Relaxed structures: P63/mmc NiSb(0001) on F-43m ZnS(111)B

4 cells of NiSb(0001) on 4 of ZnS(111)B, with [2-1-10] along [10-1]; the film is strained by −3.0% and −3.0% in the plane and +3.5% along its normal. The learned potential PET-MAD placed the film on the substrate, for up to three pairs of terminations. DFT then relaxed up to 6 Å on each side of the interface, with the rest of the substrate held and the rest of the film rigid, and the same atoms of each slab alone.

The interface (20 Ni, 32 S, 20 Sb and 32 Zn atoms), relaxed in r2SCAN+rVV10:
104
Lattice="7.595 0 0 3.7975 6.5775 0 0 0 50.4" pbc="T T F"
Zn 5.695 1.235 7.337
Zn 3.918 4.321 7.336
Zn 7.482 4.325 7.338
S 3.657 2.116 7.436
S 7.733 2.116 7.437
S 5.697 5.645 7.44
S 9.497 5.485 7.481
Zn 3.785 2.186 9.757
Zn 7.609 2.187 9.758
Zn 5.697 5.496 9.76
Zn 9.496 5.483 9.858
S 0.006 0.004 10.586
S 3.794 0.004 10.586
S 1.9 3.284 10.586
S 5.697 3.288 10.57
Zn 0 0 12.904
Zn 3.798 0 12.904
Zn 1.899 3.289 12.904
Zn 5.696 3.289 12.904
S 1.899 1.096 13.679
S 5.696 1.096 13.679
S 3.798 4.385 13.679
S 7.595 4.385 13.679
Zn 1.899 1.096 16.005
Zn 5.696 1.096 16.005
Zn 3.798 4.385 16.005
Zn 7.595 4.385 16.005
S 3.798 2.192 16.78
S 7.595 2.192 16.78
S 5.696 5.481 16.78
S 9.494 5.481 16.78
Zn 3.798 2.192 19.105
Zn 7.595 2.192 19.105
Zn 5.696 5.481 19.105
Zn 9.494 5.481 19.105
S 0 0 19.88
S 3.798 0 19.88
S 1.899 3.289 19.88
S 5.696 3.289 19.88
Zn 0 0 22.206
Zn 3.798 0 22.206
Zn 1.899 3.289 22.206
Zn 5.696 3.289 22.206
S 1.899 1.096 22.981
S 5.696 1.096 22.981
S 3.798 4.385 22.981
S 7.595 4.385 22.981
Zn 1.902 1.093 25.302
Zn 5.697 1.093 25.302
Zn 3.8 4.383 25.306
Zn 7.597 4.383 25.302
S 3.8 2.189 26.075
S 7.597 2.189 26.082
S 5.7 5.479 26.076
S 9.495 5.479 26.075
Zn 3.803 2.135 28.393
Zn 7.598 2.186 28.405
Zn 5.748 5.504 28.394
Zn 9.454 5.503 28.393
S 1.904 3.283 29.218
S 5.7 3.286 29.219
S 3.804 6.57 29.22
S 7.602 6.573 29.256
Zn 3.799 4.376 30.684
Ni 7.597 0.035 31.417
Ni 5.736 3.258 31.417
Ni 9.457 3.258 31.417
Ni 7.601 6.571 31.43
Sb 3.803 2.164 32.585
Sb 7.599 2.185 32.625
Sb 5.722 5.486 32.581
Sb 9.48 5.485 32.585
Ni 1.906 3.283 33.945
Ni 5.693 3.286 33.944
Ni 3.802 6.561 33.944
Ni 7.596 6.568 33.961
Sb 3.799 4.376 35.244
Sb 1.896 1.088 35.253
Sb 5.699 1.088 35.253
Sb 7.595 4.372 35.253
Ni 1.901 3.28 36.576
Ni 5.699 3.28 36.576
Ni 3.8 6.569 36.576
Ni 7.597 6.569 36.576
Sb 3.8 2.184 37.897
Sb 7.597 2.184 37.897
Sb 5.699 5.473 37.897
Sb 9.496 5.473 37.897
Ni 1.902 3.28 39.184
Ni 5.699 3.28 39.184
Ni 3.801 6.569 39.184
Ni 7.598 6.569 39.184
Sb 1.903 1.087 40.549
Sb 5.701 1.087 40.549
Sb 3.802 4.376 40.549
Sb 7.599 4.376 40.549
Ni 1.903 3.28 41.779
Ni 5.7 3.28 41.779
Ni 3.801 6.568 41.779
Ni 7.599 6.568 41.779
Sb 3.8 2.185 43.1
Sb 7.597 2.185 43.1
Sb 5.699 5.474 43.1
Sb 9.496 5.474 43.1

The strained slab of P63/mmc NiSb(0001) alone (20 Ni and 20 Sb atoms), relaxed in r2SCAN+rVV10:
40
Lattice="7.595 0 0 3.7975 6.5775 0 0 0 25.6" pbc="T T F"
Ni 1.913 3.283 6.946
Ni 5.711 3.283 6.946
Ni 3.812 6.572 6.946
Ni 7.609 6.572 6.946
Sb 3.811 2.186 7.985
Sb 7.608 2.186 7.985
Sb 5.709 5.475 7.985
Sb 9.507 5.475 7.985
Ni 1.908 3.28 9.486
Ni 5.705 3.28 9.486
Ni 3.807 6.569 9.486
Ni 7.604 6.569 9.486
Sb 1.907 1.088 10.743
Sb 5.705 1.088 10.743
Sb 3.806 4.376 10.743
Sb 7.604 4.376 10.743
Ni 1.905 3.279 12.075
Ni 5.703 3.279 12.075
Ni 3.804 6.567 12.075
Ni 7.601 6.567 12.075
Sb 3.804 2.183 13.395
Sb 7.601 2.183 13.395
Sb 5.703 5.471 13.395
Sb 9.5 5.471 13.395
Ni 1.906 3.279 14.682
Ni 5.703 3.279 14.682
Ni 3.805 6.567 14.682
Ni 7.602 6.567 14.682
Sb 1.907 1.086 16.047
Sb 5.705 1.086 16.047
Sb 3.806 4.375 16.047
Sb 7.603 4.375 16.047
Ni 1.907 3.278 17.277
Ni 5.704 3.278 17.277
Ni 3.805 6.567 17.277
Ni 7.603 6.567 17.277
Sb 3.804 2.184 18.598
Sb 7.601 2.184 18.598
Sb 5.703 5.472 18.598
Sb 9.5 5.472 18.598

The interface (20 Ni, 32 S, 20 Sb and 32 Zn atoms), relaxed in r2SCAN+rVV10:
104
Lattice="7.595 0 0 3.7975 6.5775 0 0 0 51.2" pbc="T T F"
S 5.033 0.703 6.727
Zn 3.96 1.877 8.321
Zn 9.3 5.765 8.329
Zn 7.683 2.244 9.028
S 2.047 3.372 9.084
Zn 5.662 5.463 9.296
S 7.522 0.006 9.425
S 5.664 3.227 9.421
S 7.532 6.544 9.695
Zn 1.961 3.324 11.511
Zn 7.583 0.013 11.775
Zn 5.701 3.275 11.773
Zn 7.558 6.557 11.951
S 1.864 1.172 12.522
S 7.644 4.317 12.521
S 3.797 4.386 12.501
S 5.692 1.096 12.561
Zn 1.899 1.096 14.853
Zn 5.696 1.096 14.853
Zn 3.798 4.385 14.853
Zn 7.595 4.385 14.853
S 3.798 2.192 15.628
S 7.595 2.192 15.628
S 5.696 5.481 15.628
S 9.494 5.481 15.628
Zn 3.798 2.192 17.953
Zn 7.595 2.192 17.953
Zn 5.696 5.481 17.953
Zn 9.494 5.481 17.953
S 0 0 18.729
S 3.798 0 18.729
S 1.899 3.289 18.729
S 5.696 3.289 18.729
Zn 0 0 21.054
Zn 3.798 0 21.054
Zn 1.899 3.289 21.054
Zn 5.696 3.289 21.054
S 1.899 1.096 21.829
S 5.696 1.096 21.829
S 3.798 4.385 21.829
S 7.595 4.385 21.829
Zn 1.899 1.096 24.155
Zn 5.696 1.096 24.155
Zn 3.798 4.385 24.155
Zn 7.595 4.385 24.155
S 3.798 2.192 24.93
S 7.595 2.192 24.93
S 5.696 5.481 24.93
S 9.494 5.481 24.93
Zn 3.772 2.179 27.235
Zn 7.624 2.179 27.235
Zn 5.698 5.515 27.235
Zn 9.494 5.482 27.347
S 5.698 3.291 27.875
S 0.042 0.025 28.078
S 3.758 0.026 28.079
S 1.9 3.242 28.079
Zn 5.702 3.296 30.169
Zn 0.325 0.19 30.459
Zn 3.472 0.194 30.462
Zn 1.902 2.905 30.462
S 5.697 1.081 30.843
S 3.779 4.397 30.841
S 7.621 4.401 30.841
Ni 1.897 1.099 32.48
Ni 5.692 1.169 32.964
Ni 3.851 4.369 32.962
Ni 7.533 4.369 32.96
Sb 0.035 0.035 33.938
Sb 3.758 0.032 33.942
Sb 1.893 3.26 33.929
Sb 5.694 3.301 34.132
Ni 1.89 1.109 35.311
Ni 5.686 1.07 35.418
Ni 3.756 4.411 35.416
Ni 7.617 4.411 35.419
Sb 3.77 2.192 36.676
Sb 7.604 2.191 36.675
Sb 5.686 5.512 36.674
Sb 9.484 5.49 36.708
Ni 1.892 1.108 38.014
Ni 5.689 1.108 38.014
Ni 3.79 4.396 38.014
Ni 7.588 4.396 38.014
Sb 3.79 0.011 39.335
Sb 7.588 0.011 39.335
Sb 5.689 3.3 39.335
Sb 9.487 3.3 39.335
Ni 1.892 1.107 40.622
Ni 5.69 1.107 40.622
Ni 3.791 4.396 40.622
Ni 7.589 4.396 40.622
Sb 3.792 2.203 41.987
Sb 7.59 2.203 41.987
Sb 5.691 5.492 41.987
Sb 9.489 5.492 41.987
Ni 1.893 1.107 43.217
Ni 5.691 1.107 43.217
Ni 3.792 4.396 43.217
Ni 7.589 4.396 43.217
Sb 3.79 0.012 44.538
Sb 7.588 0.012 44.538
Sb 5.689 3.301 44.538
Sb 9.487 3.301 44.538
